Relaxed surfaces of Co (P4132)

Miller indices refer to the conventional cell with roughly a = 6.0 Å. A slab's termination, or an adsorbate's site, needn't be the most stable one. Unless it was free, the lattice is the bulk crystal's, which may come from another functional.

A (110) slab with O added as an adsorbate (Co80O, net moment 139.8 μB), relaxed in RPBE with the first 42 atoms held:
81
Lattice="6.1138 0 0 0 17.2923 0 0 0 22.6662" pbc="T T F"
Co 5.049 15.854 6.003
Co 2.593 16.569 6.003
Co 3.841 3.264 6.392
Co 3.801 11.867 6.392
Co 4.302 0.822 6.633
Co 3.341 14.309 6.633
Co 1.963 1.678 6.748
Co 3.364 5.73 6.68
Co 4.278 9.401 6.68
Co 5.679 13.453 6.748
Co 5.759 4.794 6.777
Co 1.884 10.337 6.777
Co 0.397 0.034 7.251
Co 1.149 6.473 7.339
Co 0.379 8.657 7.339
Co 1.131 15.097 7.251
Co 5.864 2.523 7.623
Co 1.832 3.984 7.594
Co 5.811 11.146 7.594
Co 1.778 12.608 7.623
Co 4.902 6.844 8.132
Co 2.74 8.286 8.132
Co 4.892 15.43 8.31
Co 2.751 16.993 8.31
Co 3.395 2.162 8.525
Co 4.268 4.367 8.511
Co 3.374 10.764 8.511
Co 4.247 12.969 8.525
Co 4.965 0.495 8.999
Co 2.709 6.011 9.002
Co 4.933 9.12 9.002
Co 2.678 14.635 8.999
Co 1.22 1.409 9.299
Co 0.319 5.075 9.278
Co 1.209 10.056 9.278
Co 0.308 13.722 9.299
Co 0.764 16.212 9.611
Co 0.764 7.565 9.657
Co 5.35 2.8 10.083
Co 2.293 3.697 10.083
Co 5.35 11.434 10.083
Co 2.293 12.331 10.083
Co 3.817 7.565 10.499
Co 3.815 16.202 10.567
Co 3.357 1.41 10.855
Co 4.261 5.068 10.889
Co 3.378 10.066 10.891
Co 4.273 13.726 10.872
Co 5.734 0.501 11.172
Co 1.876 6.01 11.158
Co 5.763 9.115 11.156
Co 1.92 14.641 11.209
Co 1.189 2.175 11.646
Co 0.352 12.96 11.641
Co 0.317 4.378 11.657
Co 1.202 10.745 11.655
Co 5.804 15.407 11.825
Co 1.823 17.015 11.861
Co 5.789 6.846 12.024
Co 1.845 8.277 12.028
Co 4.815 2.562 12.517
Co 2.816 12.541 12.492
Co 2.74 4.01 12.583
Co 4.892 11.126 12.576
Co 3.431 6.478 12.823
Co 4.207 8.651 12.819
Co 4.184 0.071 12.88
Co 3.469 15.088 13.002
Co 2.614 1.708 13.435
Co 4.936 4.811 13.392
Co 2.691 10.304 13.394
Co 5.04 13.423 13.385
Co 0.263 0.894 13.539
Co 1.21 5.774 13.485
Co 0.31 9.354 13.487
Co 1.238 14.225 13.641
Co 0.739 3.3 13.778
Co 0.772 11.813 13.775
Co 5.663 15.913 14.077
Co 1.997 16.684 14.19
O 2.559 14.988 14.716

A (110) slab (Co80, net moment 139.3 μB), relaxed in RPBE with the first 42 atoms held:
80
Lattice="6.1138 0 0 0 17.2923 0 0 0 22.6662" pbc="T T F"
Co 5.049 15.854 6.003
Co 2.593 16.569 6.003
Co 3.841 3.264 6.392
Co 3.801 11.867 6.392
Co 4.302 0.822 6.633
Co 3.341 14.309 6.633
Co 1.963 1.678 6.748
Co 3.364 5.73 6.68
Co 4.278 9.401 6.68
Co 5.679 13.453 6.748
Co 5.759 4.794 6.777
Co 1.884 10.337 6.777
Co 0.397 0.034 7.251
Co 1.149 6.473 7.339
Co 0.379 8.657 7.339
Co 1.131 15.097 7.251
Co 5.864 2.523 7.623
Co 1.832 3.984 7.594
Co 5.811 11.146 7.594
Co 1.778 12.608 7.623
Co 4.902 6.844 8.132
Co 2.74 8.286 8.132
Co 4.892 15.43 8.31
Co 2.751 16.993 8.31
Co 3.395 2.162 8.525
Co 4.268 4.367 8.511
Co 3.374 10.764 8.511
Co 4.247 12.969 8.525
Co 4.965 0.495 8.999
Co 2.709 6.011 9.002
Co 4.933 9.12 9.002
Co 2.678 14.635 8.999
Co 1.22 1.409 9.299
Co 0.319 5.075 9.278
Co 1.209 10.056 9.278
Co 0.308 13.722 9.299
Co 0.764 16.212 9.611
Co 0.764 7.565 9.657
Co 5.35 2.8 10.083
Co 2.293 3.697 10.083
Co 5.35 11.434 10.083
Co 2.293 12.331 10.083
Co 3.821 7.565 10.503
Co 3.82 16.211 10.555
Co 3.363 1.41 10.867
Co 4.263 5.071 10.889
Co 3.378 10.061 10.889
Co 4.277 13.722 10.868
Co 5.733 0.497 11.168
Co 1.874 6.011 11.161
Co 5.768 9.121 11.161
Co 1.908 14.635 11.17
Co 1.188 2.165 11.641
Co 0.339 12.968 11.643
Co 0.317 4.37 11.657
Co 1.209 10.763 11.658
Co 5.808 15.431 11.854
Co 1.832 16.996 11.855
Co 5.794 6.847 12.034
Co 1.848 8.285 12.031
Co 4.83 2.53 12.538
Co 2.811 12.6 12.54
Co 2.747 3.991 12.577
Co 4.893 11.144 12.577
Co 3.434 6.475 12.822
Co 4.206 8.659 12.821
Co 4.184 0.036 12.912
Co 3.454 15.098 12.918
Co 2.62 1.683 13.418
Co 4.938 4.797 13.389
Co 2.7 10.333 13.39
Co 5.021 13.453 13.417
Co 0.278 0.833 13.532
Co 1.216 5.744 13.485
Co 0.311 9.385 13.484
Co 1.246 14.298 13.539
Co 0.742 3.272 13.775
Co 0.782 11.86 13.776
Co 5.657 15.858 14.153
Co 1.988 16.575 14.155

A (110) slab with H added as an adsorbate (Co80H, net moment 139 μB), relaxed in RPBE with the first 42 atoms held:
81
Lattice="6.1138 0 0 0 17.2923 0 0 0 22.6662" pbc="T T F"
Co 5.049 15.854 6.003
Co 2.593 16.569 6.003
Co 3.841 3.264 6.392
Co 3.801 11.867 6.392
Co 4.302 0.822 6.633
Co 3.341 14.309 6.633
Co 1.963 1.678 6.748
Co 3.364 5.73 6.68
Co 4.278 9.401 6.68
Co 5.679 13.453 6.748
Co 5.759 4.794 6.777
Co 1.884 10.337 6.777
Co 0.397 0.034 7.251
Co 1.149 6.473 7.339
Co 0.379 8.657 7.339
Co 1.131 15.097 7.251
Co 5.864 2.523 7.623
Co 1.832 3.984 7.594
Co 5.811 11.146 7.594
Co 1.778 12.608 7.623
Co 4.902 6.844 8.132
Co 2.74 8.286 8.132
Co 4.892 15.43 8.31
Co 2.751 16.993 8.31
Co 3.395 2.162 8.525
Co 4.268 4.367 8.511
Co 3.374 10.764 8.511
Co 4.247 12.969 8.525
Co 4.965 0.495 8.999
Co 2.709 6.011 9.002
Co 4.933 9.12 9.002
Co 2.678 14.635 8.999
Co 1.22 1.409 9.299
Co 0.319 5.075 9.278
Co 1.209 10.056 9.278
Co 0.308 13.722 9.299
Co 0.764 16.212 9.611
Co 0.764 7.565 9.657
Co 5.35 2.8 10.083
Co 2.293 3.697 10.083
Co 5.35 11.434 10.083
Co 2.293 12.331 10.083
Co 3.819 7.565 10.503
Co 3.821 16.213 10.553
Co 3.363 1.412 10.866
Co 4.268 5.07 10.897
Co 3.376 10.053 10.889
Co 4.277 13.72 10.867
Co 5.734 0.496 11.166
Co 1.878 6.005 11.166
Co 5.767 9.122 11.162
Co 1.909 14.635 11.167
Co 1.187 2.165 11.645
Co 0.319 4.362 11.642
Co 0.339 12.968 11.641
Co 1.214 10.762 11.656
Co 5.808 15.428 11.853
Co 1.834 16.994 11.853
Co 5.802 6.842 12.004
Co 1.843 8.28 12.037
Co 4.839 2.526 12.539
Co 2.807 12.609 12.544
Co 2.77 3.978 12.551
Co 4.889 11.148 12.57
Co 3.439 6.467 12.813
Co 4.203 8.654 12.819
Co 4.191 0.034 12.913
Co 3.456 15.098 12.914
Co 2.623 1.677 13.407
Co 4.958 4.808 13.416
Co 2.706 10.338 13.389
Co 5.021 13.454 13.416
Co 0.283 0.826 13.528
Co 1.221 5.716 13.501
Co 0.305 9.4 13.483
Co 1.246 14.31 13.531
Co 0.756 3.27 13.79
Co 0.784 11.865 13.773
Co 5.654 15.859 14.159
Co 1.993 16.573 14.157
H 0.194 4.749 14.582

A (110) slab with H added as an adsorbate (Co80H, net moment 139.2 μB), relaxed in RPBE with the first 42 atoms held:
81
Lattice="6.1138 0 0 0 17.2923 0 0 0 22.6662" pbc="T T F"
Co 5.049 15.854 6.003
Co 2.593 16.569 6.003
Co 3.841 3.264 6.392
Co 3.801 11.867 6.392
Co 4.302 0.822 6.633
Co 3.341 14.309 6.633
Co 1.963 1.678 6.748
Co 3.364 5.73 6.68
Co 4.278 9.401 6.68
Co 5.679 13.453 6.748
Co 5.759 4.794 6.777
Co 1.884 10.337 6.777
Co 0.397 0.034 7.251
Co 1.149 6.473 7.339
Co 0.379 8.657 7.339
Co 1.131 15.097 7.251
Co 5.864 2.523 7.623
Co 1.832 3.984 7.594
Co 5.811 11.146 7.594
Co 1.778 12.608 7.623
Co 4.902 6.844 8.132
Co 2.74 8.286 8.132
Co 4.892 15.43 8.31
Co 2.751 16.993 8.31
Co 3.395 2.162 8.525
Co 4.268 4.367 8.511
Co 3.374 10.764 8.511
Co 4.247 12.969 8.525
Co 4.965 0.495 8.999
Co 2.709 6.011 9.002
Co 4.933 9.12 9.002
Co 2.678 14.635 8.999
Co 1.22 1.409 9.299
Co 0.319 5.075 9.278
Co 1.209 10.056 9.278
Co 0.308 13.722 9.299
Co 0.764 16.212 9.611
Co 0.764 7.565 9.657
Co 5.35 2.8 10.083
Co 2.293 3.697 10.083
Co 5.35 11.434 10.083
Co 2.293 12.331 10.083
Co 3.822 7.564 10.504
Co 3.819 16.212 10.556
Co 3.365 1.414 10.866
Co 4.263 5.073 10.888
Co 3.379 10.055 10.886
Co 4.28 13.715 10.869
Co 5.736 0.494 11.169
Co 1.874 6.01 11.162
Co 5.769 9.12 11.161
Co 1.906 14.635 11.173
Co 1.189 2.167 11.638
Co 0.345 12.967 11.647
Co 0.316 4.371 11.656
Co 1.213 10.76 11.656
Co 5.811 15.424 11.84
Co 1.832 17.003 11.841
Co 5.794 6.845 12.034
Co 1.847 8.283 12.036
Co 4.83 2.527 12.538
Co 2.799 12.61 12.539
Co 2.751 3.987 12.573
Co 4.89 11.141 12.568
Co 3.435 6.472 12.823
Co 4.207 8.656 12.823
Co 4.189 0.03 12.915
Co 3.467 15.102 12.899
Co 2.62 1.669 13.409
Co 4.938 4.794 13.388
Co 2.706 10.337 13.384
Co 5.006 13.438 13.401
Co 0.28 0.844 13.522
Co 1.219 5.74 13.484
Co 0.31 9.389 13.485
Co 1.256 14.289 13.57
Co 0.747 3.271 13.772
Co 0.78 11.849 13.772
Co 5.65 15.86 14.147
Co 2.003 16.576 14.159
H 1.041 15.356 14.973

A (110) slab with H added as an adsorbate (Co80H, net moment 139.3 μB), relaxed in RPBE with the first 42 atoms held:
81
Lattice="6.1138 0 0 0 17.2923 0 0 0 22.6662" pbc="T T F"
Co 5.049 15.854 6.003
Co 2.593 16.569 6.003
Co 3.841 3.264 6.392
Co 3.801 11.867 6.392
Co 4.302 0.822 6.633
Co 3.341 14.309 6.633
Co 1.963 1.678 6.748
Co 3.364 5.73 6.68
Co 4.278 9.401 6.68
Co 5.679 13.453 6.748
Co 5.759 4.794 6.777
Co 1.884 10.337 6.777
Co 0.397 0.034 7.251
Co 1.149 6.473 7.339
Co 0.379 8.657 7.339
Co 1.131 15.097 7.251
Co 5.864 2.523 7.623
Co 1.832 3.984 7.594
Co 5.811 11.146 7.594
Co 1.778 12.608 7.623
Co 4.902 6.844 8.132
Co 2.74 8.286 8.132
Co 4.892 15.43 8.31
Co 2.751 16.993 8.31
Co 3.395 2.162 8.525
Co 4.268 4.367 8.511
Co 3.374 10.764 8.511
Co 4.247 12.969 8.525
Co 4.965 0.495 8.999
Co 2.709 6.011 9.002
Co 4.933 9.12 9.002
Co 2.678 14.635 8.999
Co 1.22 1.409 9.299
Co 0.319 5.075 9.278
Co 1.209 10.056 9.278
Co 0.308 13.722 9.299
Co 0.764 16.212 9.611
Co 0.764 7.565 9.657
Co 5.35 2.8 10.083
Co 2.293 3.697 10.083
Co 5.35 11.434 10.083
Co 2.293 12.331 10.083
Co 3.821 7.565 10.505
Co 3.821 16.212 10.559
Co 3.364 1.41 10.867
Co 4.263 5.073 10.888
Co 3.379 10.057 10.888
Co 4.279 13.721 10.867
Co 5.736 0.491 11.171
Co 1.874 6.01 11.163
Co 5.769 9.121 11.163
Co 1.906 14.64 11.171
Co 1.188 2.162 11.639
Co 0.341 12.968 11.639
Co 0.316 4.369 11.655
Co 1.212 10.761 11.655
Co 5.809 15.428 11.85
Co 1.833 16.995 11.85
Co 5.795 6.846 12.035
Co 1.848 8.285 12.035
Co 4.834 2.522 12.538
Co 2.809 12.609 12.538
Co 2.753 3.983 12.573
Co 4.889 11.147 12.573
Co 3.436 6.472 12.824
Co 4.206 8.659 12.824
Co 4.186 0.023 12.921
Co 3.457 15.108 12.921
Co 2.628 1.671 13.404
Co 4.939 4.791 13.387
Co 2.704 10.34 13.387
Co 5.015 13.46 13.404
Co 0.283 0.836 13.524
Co 1.219 5.738 13.485
Co 0.309 9.393 13.485
Co 1.246 14.295 13.524
Co 0.75 3.273 13.771
Co 0.778 11.858 13.771
Co 5.663 15.855 14.198
Co 1.979 16.568 14.198
H 0.764 16.212 15.313

A (110) slab with CO added as an adsorbate (CCo80O, net moment 137.9 μB), relaxed in RPBE with the first 42 atoms held:
82
Lattice="6.1138 0 0 0 17.2923 0 0 0 22.6662" pbc="T T F"
Co 5.049 15.854 6.003
Co 2.593 16.569 6.003
Co 3.841 3.264 6.392
Co 3.801 11.867 6.392
Co 4.302 0.822 6.633
Co 3.341 14.309 6.633
Co 1.963 1.678 6.748
Co 3.364 5.73 6.68
Co 4.278 9.401 6.68
Co 5.679 13.453 6.748
Co 5.759 4.794 6.777
Co 1.884 10.337 6.777
Co 0.397 0.034 7.251
Co 1.149 6.473 7.339
Co 0.379 8.657 7.339
Co 1.131 15.097 7.251
Co 5.864 2.523 7.623
Co 1.832 3.984 7.594
Co 5.811 11.146 7.594
Co 1.778 12.608 7.623
Co 4.902 6.844 8.132
Co 2.74 8.286 8.132
Co 4.892 15.43 8.31
Co 2.751 16.993 8.31
Co 3.395 2.162 8.525
Co 4.268 4.367 8.511
Co 3.374 10.764 8.511
Co 4.247 12.969 8.525
Co 4.965 0.495 8.999
Co 2.709 6.011 9.002
Co 4.933 9.12 9.002
Co 2.678 14.635 8.999
Co 1.22 1.409 9.299
Co 0.319 5.075 9.278
Co 1.209 10.056 9.278
Co 0.308 13.722 9.299
Co 0.764 16.212 9.611
Co 0.764 7.565 9.657
Co 5.35 2.8 10.083
Co 2.293 3.697 10.083
Co 5.35 11.434 10.083
Co 2.293 12.331 10.083
Co 3.819 7.567 10.501
Co 3.794 16.21 10.579
Co 3.344 1.385 10.865
Co 4.26 5.073 10.888
Co 3.38 10.053 10.887
Co 4.266 13.705 10.866
Co 5.722 0.485 11.181
Co 1.871 6.013 11.16
Co 5.77 9.121 11.16
Co 1.918 14.641 11.175
Co 1.178 2.166 11.628
Co 0.347 12.955 11.638
Co 0.313 4.375 11.656
Co 1.217 10.756 11.656
Co 5.802 15.398 11.786
Co 1.807 16.974 11.927
Co 5.789 6.848 12.027
Co 1.848 8.285 12.034
Co 4.821 2.54 12.523
Co 2.804 12.617 12.538
Co 2.739 4.005 12.575
Co 4.89 11.145 12.57
Co 3.432 6.479 12.821
Co 4.208 8.659 12.823
Co 4.174 0.081 12.944
Co 3.466 15.11 12.968
Co 2.609 1.728 13.399
Co 4.931 4.802 13.388
Co 2.711 10.34 13.388
Co 5.031 13.426 13.406
Co 0.291 0.855 13.535
Co 1.21 5.757 13.483
Co 0.31 9.388 13.483
Co 1.237 14.296 13.5
Co 0.731 3.285 13.772
Co 0.788 11.849 13.773
Co 5.685 15.9 14.107
Co 1.909 16.575 14.303
C 3.926 15.896 14.718
O 3.297 16.072 15.773

A (110) slab with CO added as an adsorbate (CCo80O, net moment 138.4 μB), relaxed in RPBE with the first 42 atoms held:
82
Lattice="6.1138 0 0 0 17.2923 0 0 0 22.6662" pbc="T T F"
Co 5.049 15.854 6.003
Co 2.593 16.569 6.003
Co 3.841 3.264 6.392
Co 3.801 11.867 6.392
Co 4.302 0.822 6.633
Co 3.341 14.309 6.633
Co 1.963 1.678 6.748
Co 3.364 5.73 6.68
Co 4.278 9.401 6.68
Co 5.679 13.453 6.748
Co 5.759 4.794 6.777
Co 1.884 10.337 6.777
Co 0.397 0.034 7.251
Co 1.149 6.473 7.339
Co 0.379 8.657 7.339
Co 1.131 15.097 7.251
Co 5.864 2.523 7.623
Co 1.832 3.984 7.594
Co 5.811 11.146 7.594
Co 1.778 12.608 7.623
Co 4.902 6.844 8.132
Co 2.74 8.286 8.132
Co 4.892 15.43 8.31
Co 2.751 16.993 8.31
Co 3.395 2.162 8.525
Co 4.268 4.367 8.511
Co 3.374 10.764 8.511
Co 4.247 12.969 8.525
Co 4.965 0.495 8.999
Co 2.709 6.011 9.002
Co 4.933 9.12 9.002
Co 2.678 14.635 8.999
Co 1.22 1.409 9.299
Co 0.319 5.075 9.278
Co 1.209 10.056 9.278
Co 0.308 13.722 9.299
Co 0.764 16.212 9.611
Co 0.764 7.565 9.657
Co 5.35 2.8 10.083
Co 2.293 3.697 10.083
Co 5.35 11.434 10.083
Co 2.293 12.331 10.083
Co 3.853 7.557 10.51
Co 3.817 16.213 10.553
Co 3.359 1.405 10.863
Co 4.251 5.08 10.889
Co 3.404 10.092 10.893
Co 4.278 13.729 10.865
Co 5.731 0.495 11.165
Co 1.879 6.004 11.171
Co 5.804 9.13 11.158
Co 1.908 14.637 11.164
Co 1.185 2.16 11.64
Co 0.304 4.356 11.646
Co 0.338 12.973 11.642
Co 1.214 10.78 11.671
Co 1.883 8.321 11.922
Co 5.804 15.433 11.856
Co 1.832 16.993 11.859
Co 5.766 6.825 11.98
Co 4.817 2.521 12.541
Co 2.828 12.606 12.54
Co 2.727 4.007 12.561
Co 4.926 11.118 12.583
Co 4.27 8.664 12.847
Co 4.181 0.039 12.915
Co 3.451 15.105 12.914
Co 3.353 6.51 12.951
Co 2.615 1.689 13.416
Co 4.896 4.8 13.369
Co 2.727 10.377 13.41
Co 5.019 13.463 13.415
Co 0.273 0.816 13.528
Co 1.146 5.654 13.503
Co 0.351 9.359 13.531
Co 1.245 14.329 13.523
Co 0.711 3.252 13.771
C 2.635 8.09 13.786
Co 0.795 11.908 13.771
Co 5.641 15.854 14.166
Co 1.993 16.582 14.166
O 1.933 8.523 14.759

A (110) slab with CO added as an adsorbate (CCo80O, net moment 138.1 μB), relaxed in RPBE with the first 42 atoms held:
82
Lattice="6.1138 0 0 0 17.2923 0 0 0 22.6662" pbc="T T F"
Co 5.049 15.854 6.003
Co 2.593 16.569 6.003
Co 3.841 3.264 6.392
Co 3.801 11.867 6.392
Co 4.302 0.822 6.633
Co 3.341 14.309 6.633
Co 1.963 1.678 6.748
Co 3.364 5.73 6.68
Co 4.278 9.401 6.68
Co 5.679 13.453 6.748
Co 5.759 4.794 6.777
Co 1.884 10.337 6.777
Co 0.397 0.034 7.251
Co 1.149 6.473 7.339
Co 0.379 8.657 7.339
Co 1.131 15.097 7.251
Co 5.864 2.523 7.623
Co 1.832 3.984 7.594
Co 5.811 11.146 7.594
Co 1.778 12.608 7.623
Co 4.902 6.844 8.132
Co 2.74 8.286 8.132
Co 4.892 15.43 8.31
Co 2.751 16.993 8.31
Co 3.395 2.162 8.525
Co 4.268 4.367 8.511
Co 3.374 10.764 8.511
Co 4.247 12.969 8.525
Co 4.965 0.495 8.999
Co 2.709 6.011 9.002
Co 4.933 9.12 9.002
Co 2.678 14.635 8.999
Co 1.22 1.409 9.299
Co 0.319 5.075 9.278
Co 1.209 10.056 9.278
Co 0.308 13.722 9.299
Co 0.764 16.212 9.611
Co 0.764 7.565 9.657
Co 5.35 2.8 10.083
Co 2.293 3.697 10.083
Co 5.35 11.434 10.083
Co 2.293 12.331 10.083
Co 3.785 7.574 10.513
Co 3.82 16.217 10.554
Co 3.368 1.415 10.87
Co 4.247 5.015 10.894
Co 3.375 10.055 10.888
Co 4.277 13.73 10.863
Co 5.734 0.5 11.167
Co 1.871 6.003 11.153
Co 5.747 9.131 11.182
Co 1.91 14.639 11.167
Co 1.195 2.16 11.647
Co 0.33 4.342 11.646
Co 1.193 10.779 11.645
Co 0.336 12.977 11.638
Co 5.766 6.792 11.869
Co 5.808 15.437 11.855
Co 1.836 16.994 11.859
Co 1.848 8.311 11.981
Co 2.82 12.613 12.542
Co 4.82 2.557 12.553
Co 2.751 3.992 12.598
Co 4.906 11.139 12.57
Co 3.389 6.461 12.81
Co 4.193 0.043 12.915
Co 4.207 8.655 12.886
Co 3.457 15.106 12.916
Co 2.623 1.67 13.423
Co 4.982 4.886 13.421
Co 2.683 10.348 13.354
Co 5.023 13.461 13.417
Co 0.281 0.824 13.531
Co 1.151 5.778 13.475
Co 1.25 14.32 13.527
Co 0.361 9.439 13.595
Co 0.735 3.276 13.764
C 5.501 6.758 13.784
Co 0.789 11.881 13.774
Co 5.652 15.856 14.162
Co 1.996 16.58 14.168
O 5.445 7.794 14.556
